Relaxed structures: Fm-3m HgF2(110) on Pnma CaSnO3(100)

2 cells of HgF2(110) on 1 of CaSnO3(100), with [001] along [001]; the film is strained by +0.7% and −0.5% in the plane and −0.1% along its normal. The learned potential PET-MAD placed the film on the substrate, for up to three pairs of terminations. DFT then relaxed up to 6 Å on each side of the interface, with the rest of the substrate held and the rest of the film rigid, and the same atoms of each slab alone.

The interface (14 Ca, 48 F, 24 Hg, 42 O and 14 Sn atoms), relaxed in r2SCAN+rVV10:
142
Lattice="5.5101 0 0 0 7.8854 0 0 0 56" pbc="T T F"
O 3.823 0.141 6.7
O 3.823 3.803 6.7
Ca 2.985 5.915 7.336
O 0.665 1.971 7.359
Sn 5.473 0.09 7.744
Ca 2.873 1.973 7.72
Sn 5.473 3.852 7.744
O 5.249 5.913 7.786
O 1.73 4.329 8.688
O 1.729 7.498 8.69
O 4.532 0.382 9.501
O 4.531 3.558 9.499
O 2.195 1.971 10.211
Ca 0.1 5.914 10.188
Sn 2.762 0.019 10.46
Sn 2.761 3.922 10.46
O 3.309 5.913 10.625
Ca 5.467 1.971 10.854
O 1.115 4.371 11.63
O 1.115 7.458 11.631
O 3.842 0.425 12.184
O 3.842 3.517 12.184
Ca 2.678 5.914 13.019
O 0.57 1.971 13.108
Sn 0 0 13.325
Sn 0 3.943 13.325
O 4.94 5.914 13.543
Ca 2.832 1.971 13.631
O 1.668 4.368 14.466
O 1.668 7.46 14.466
O 4.423 0.425 15.025
O 4.423 3.517 15.025
O 2.185 1.971 15.949
Ca 0.077 5.914 15.861
Sn 2.755 0 16.166
Sn 2.755 3.943 16.166
O 3.325 5.914 16.384
Ca 5.433 1.971 16.473
O 1.087 4.368 17.308
O 1.087 7.46 17.308
O 3.842 0.425 17.867
O 3.842 3.517 17.867
Ca 2.678 5.914 18.702
O 0.57 1.971 18.79
Sn 0 0 19.008
Sn 0 3.943 19.008
O 4.94 5.914 19.225
Ca 2.832 1.971 19.314
O 1.668 4.368 20.149
O 1.668 7.46 20.149
O 4.416 0.417 20.708
O 4.416 3.526 20.708
Ca 0.061 5.915 21.517
O 2.192 1.972 21.592
Sn 2.748 0.002 21.864
Sn 2.748 3.942 21.864
Ca 5.453 1.972 22.116
O 3.318 5.915 22.107
O 1.042 4.363 22.916
O 1.042 7.466 22.917
O 3.763 0.436 23.603
O 3.763 3.508 23.603
O 0.554 1.973 24.4
Ca 2.708 5.916 24.489
Sn 5.485 3.957 24.596
Sn 5.485 7.874 24.596
O 4.944 5.915 24.85
Ca 2.808 1.973 25.264
O 1.684 4.181 25.707
O 1.684 7.651 25.708
F 4.444 0.528 26.291
F 4.445 3.417 26.292
Hg 1.125 4.135 27.645
Hg 1.124 7.702 27.645
F 2.41 1.975 27.692
F 2.975 5.919 27.716
F 5.337 3.881 29.349
F 5.338 0.074 29.351
Hg 3.757 1.977 29.426
Hg 3.841 5.92 29.599
F 2.478 0.019 29.693
F 2.477 3.934 29.693
F 5.07 1.978 31.329
F 5.116 5.921 31.36
Hg 1.035 0.041 31.495
Hg 1.034 3.915 31.495
F 2.358 1.978 31.563
F 2.34 5.919 31.575
F 2.407 0.007 33.417
F 5.162 0.007 33.417
Hg 3.785 1.978 33.417
F 2.407 3.949 33.417
F 5.162 3.949 33.417
Hg 3.785 5.921 33.417
Hg 1.03 0.007 35.374
F 2.407 1.978 35.374
F 5.162 1.978 35.374
Hg 1.03 3.949 35.374
F 2.407 5.921 35.374
F 5.162 5.921 35.374
F 2.407 0.007 37.332
F 5.162 0.007 37.332
Hg 3.785 1.978 37.332
F 2.407 3.949 37.332
F 5.162 3.949 37.332
Hg 3.785 5.921 37.332
Hg 1.03 0.007 39.29
F 2.407 1.978 39.29
F 5.162 1.978 39.29
Hg 1.03 3.949 39.29
F 2.407 5.921 39.29
F 5.162 5.921 39.29
F 2.407 0.007 41.247
F 5.162 0.007 41.247
Hg 3.785 1.978 41.247
F 2.407 3.949 41.247
F 5.162 3.949 41.247
Hg 3.785 5.921 41.247
Hg 1.03 0.007 43.205
F 2.407 1.978 43.205
F 5.162 1.978 43.205
Hg 1.03 3.949 43.205
F 2.407 5.921 43.205
F 5.162 5.921 43.205
F 2.416 0.085 45.154
Hg 3.787 1.977 45.154
F 5.149 3.872 45.156
F 2.416 4.028 45.154
Hg 3.787 5.92 45.154
F 5.149 7.815 45.156
F 5.208 1.78 47.11
F 2.366 2.169 47.106
F 5.208 5.722 47.11
F 2.366 6.112 47.106
Hg 1.031 0.002 47.181
Hg 1.031 3.945 47.181
Hg 3.788 1.975 49.12
Hg 3.788 5.918 49.12
F 2.46 0.413 49.237
F 5.108 3.547 49.225
F 2.46 4.356 49.237
F 5.108 7.49 49.225

The strained slab of Fm-3m HgF2(110) alone (48 F and 24 Hg atoms), relaxed in r2SCAN+rVV10:
72
Lattice="5.5101 0 0 0 7.8854 0 0 0 35.84" pbc="T T F"
F 2.35 1.579 7.048
F 5.22 2.396 7.042
F 2.352 5.518 7.03
F 5.215 6.343 7.037
Hg 1.026 0.02 7.153
Hg 1.035 3.953 7.151
F 5.13 0.21 9.134
Hg 3.785 1.984 9.076
F 2.434 3.758 9.131
F 5.128 4.157 9.135
Hg 3.778 5.927 9.073
F 2.441 7.711 9.138
Hg 1.036 0.018 11.091
F 2.401 1.893 11.071
F 5.167 2.073 11.078
Hg 1.03 3.953 11.089
F 2.401 5.831 11.071
F 5.164 6.03 11.071
F 2.406 0.013 13.027
F 5.161 0.013 13.027
Hg 3.783 1.984 13.027
F 2.406 3.955 13.027
F 5.161 3.955 13.027
Hg 3.783 5.927 13.027
Hg 1.028 0.013 14.984
F 2.406 1.984 14.984
F 5.161 1.984 14.984
Hg 1.028 3.955 14.984
F 2.406 5.927 14.984
F 5.161 5.927 14.984
F 2.406 0.013 16.942
F 5.161 0.013 16.942
Hg 3.783 1.984 16.942
F 2.406 3.955 16.942
F 5.161 3.955 16.942
Hg 3.783 5.927 16.942
Hg 1.028 0.013 18.899
F 2.406 1.984 18.899
F 5.161 1.984 18.899
Hg 1.028 3.955 18.899
F 2.406 5.927 18.899
F 5.161 5.927 18.899
F 2.406 0.013 20.857
F 5.161 0.013 20.857
Hg 3.783 1.984 20.857
F 2.406 3.955 20.857
F 5.161 3.955 20.857
Hg 3.783 5.927 20.857
Hg 1.028 0.013 22.815
F 2.406 1.984 22.815
F 5.161 1.984 22.815
Hg 1.028 3.955 22.815
F 2.406 5.927 22.815
F 5.161 5.927 22.815
F 2.415 0.091 24.764
Hg 3.786 1.983 24.764
F 5.147 3.878 24.765
F 2.415 4.034 24.764
Hg 3.786 5.926 24.764
F 5.147 7.821 24.765
F 5.207 1.786 26.72
F 2.364 2.175 26.716
F 5.207 5.728 26.72
F 2.364 6.118 26.716
Hg 1.03 0.008 26.791
Hg 1.03 3.951 26.791
Hg 3.786 1.981 28.73
Hg 3.786 5.924 28.73
F 2.458 0.419 28.846
F 5.106 3.553 28.835
F 2.458 4.362 28.846
F 5.106 7.496 28.835
